Relaxed structures: Pm-3m SrZrO3(100) on P4mm BaTiO3(100)

1 cell of SrZrO3(100) on 1 of BaTiO3(100), with [001] along [010]; the film is strained by −2.5% and −4.0% in the plane and +1.8% along its normal. The learned potential PET-MAD placed the film on the substrate, for up to three pairs of terminations. DFT then relaxed up to 6 Å on each side of the interface, with the rest of the substrate held and the rest of the film rigid, and the same atoms of each slab alone.

The strained slab of Pm-3m SrZrO3(100) alone (15 O, 5 Sr and 5 Zr atoms), relaxed in r2SCAN+rVV10:
25
Lattice="3.9762 0 0 0 4.0379 0 0 0 33.6" pbc="T T F"
O 2.008 1.831 7.167
Sr 0.018 0.076 7.391
Zr 2.008 1.971 9.239
O 0.018 1.769 9.321
O 2.004 3.947 9.272
Sr 0.023 0.028 11.427
O 2.009 1.933 11.382
O 0.021 1.984 13.475
Zr 2.009 1.984 13.475
O 2.009 4.003 13.475
O 2.009 1.984 15.581
Sr 0.021 4.003 15.581
O 0.021 1.984 17.688
Zr 2.009 1.984 17.688
O 2.009 4.003 17.688
O 2.009 1.984 19.794
Sr 0.021 4.003 19.794
O 2.025 4.005 21.703
Zr 2.012 1.986 21.896
O 0.025 1.989 22.111
O 2.015 1.981 24.013
Sr 0.017 4.004 24.046
O 2.013 4.002 25.733
Zr 2.01 1.983 26.043
O 0.024 1.981 26.433

The interface (5 Ba, 30 O, 5 Sr, 5 Ti and 5 Zr atoms), relaxed in r2SCAN+rVV10:
50
Lattice="3.9762 0 0 0 4.0379 0 0 0 53.76" pbc="T T F"
O 1.981 1.968 7.326
Ba 0.01 0.02 7.371
O 3.968 1.98 9.236
Ti 2.004 2.074 9.219
O 1.986 3.969 9.229
Ba 0.004 0.014 11.276
O 1.986 1.972 11.266
O 0 1.974 13.236
Ti 1.988 2.087 13.236
O 1.988 3.953 13.236
Ba 0 0.013 15.224
O 1.988 1.974 15.224
O 0 1.974 17.212
Ti 1.988 2.087 17.212
O 1.988 3.953 17.212
Ba 0 0.013 19.201
O 1.988 1.974 19.201
O 0.033 1.973 21.196
Ti 1.939 2.1 21.183
O 2 3.942 21.18
Ba 3.969 0.03 23.203
O 1.998 1.956 23.171
O 1.988 3.904 25.048
Ti 1.986 2.158 25.118
O 0.002 1.919 25.297
O 1.989 1.836 27.101
Zr 0.002 1.663 27.504
O 3.971 3.731 27.912
O 0.024 1.715 29.605
Sr 1.979 3.66 29.637
O 2.005 1.627 31.511
Zr 0.013 1.668 31.72
O 0.033 3.682 31.911
O 0.011 1.675 33.829
Sr 1.998 3.693 33.829
Zr 0.011 1.675 35.935
O 1.998 1.675 35.935
O 0.011 3.693 35.935
O 0.011 1.675 38.042
Sr 1.998 3.693 38.042
Zr 0.011 1.675 40.148
O 1.998 1.675 40.148
O 0.011 3.693 40.148
O 0.014 1.623 42.239
Sr 1.994 3.753 42.191
O 2 1.45 44.297
Zr 0.012 1.656 44.384
O 0.014 3.631 44.361
Sr 2.002 3.799 46.233
O 0.01 1.52 46.456

The strained slab of Pm-3m SrZrO3(100) alone (15 O, 5 Sr and 5 Zr atoms), relaxed in r2SCAN+rVV10:
25
Lattice="3.9762 0 0 0 4.0379 0 0 0 33.6" pbc="T T F"
O 2 1.675 7.139
Zr 0.012 1.676 7.55
O 0.012 3.694 7.869
Sr 1.998 3.696 9.546
O 0.013 1.676 9.58
O 2.001 1.654 11.477
Zr 0.012 1.672 11.706
O 0.017 3.688 11.906
O 0.011 1.674 13.807
Sr 1.999 3.692 13.807
Zr 0.011 1.674 15.913
O 1.999 1.674 15.913
O 0.011 3.692 15.913
O 0.011 1.674 18.02
Sr 1.999 3.692 18.02
Zr 0.011 1.674 20.126
O 1.999 1.674 20.126
O 0.011 3.692 20.126
O 0.014 1.622 22.216
Sr 1.994 3.752 22.169
O 2 1.449 24.274
O 0.014 3.63 24.338
Zr 0.012 1.655 24.362
Sr 2.002 3.798 26.211
O 0.01 1.519 26.434

The interface (5 Ba, 30 O, 5 Sr, 5 Ti and 5 Zr atoms), relaxed in r2SCAN+rVV10:
50
Lattice="3.9762 0 0 0 4.0379 0 0 0 53.76" pbc="T T F"
O 0.096 1.929 7.393
O 2.035 3.887 7.415
Ti 1.912 2.096 7.525
Ba 3.957 0.009 9.326
O 2.011 1.966 9.405
O 0.048 1.962 11.393
Ti 1.919 2.101 11.41
O 2.007 3.935 11.395
Ba 0 0.013 13.379
O 1.988 1.974 13.379
O 0 1.974 15.367
Ti 1.988 2.087 15.367
O 1.988 3.953 15.367
Ba 0 0.013 17.355
O 1.988 1.974 17.355
O 0 1.974 19.343
Ti 1.988 2.087 19.343
O 1.988 3.953 19.343
Ba 3.966 0.013 21.322
O 1.997 1.971 21.324
O 0.035 1.974 23.326
Ti 1.93 2.091 23.32
O 1.999 3.951 23.323
Ba 3.963 0.001 25.307
O 2.002 1.978 25.28
Zr 1.986 2.005 27.461
O 1.996 4.014 27.46
O 0.001 1.968 27.55
Sr 3.962 0.017 29.544
O 1.994 1.981 29.547
O 1.988 3.984 31.536
Zr 1.985 1.991 31.652
O 3.974 1.84 31.776
O 1.986 2.014 33.756
Sr 3.974 4.032 33.756
Zr 1.986 2.014 35.862
O 3.974 2.014 35.862
O 1.986 4.032 35.862
O 1.986 2.014 37.969
Sr 3.974 4.032 37.969
Zr 1.986 2.014 40.075
O 3.974 2.014 40.075
O 1.986 4.032 40.075
Sr 3.97 0.054 42.118
O 1.99 1.962 42.166
O 3.975 1.789 44.224
Zr 1.987 1.995 44.311
O 1.99 3.97 44.288
Sr 0.001 0.1 46.16
O 1.985 1.859 46.383
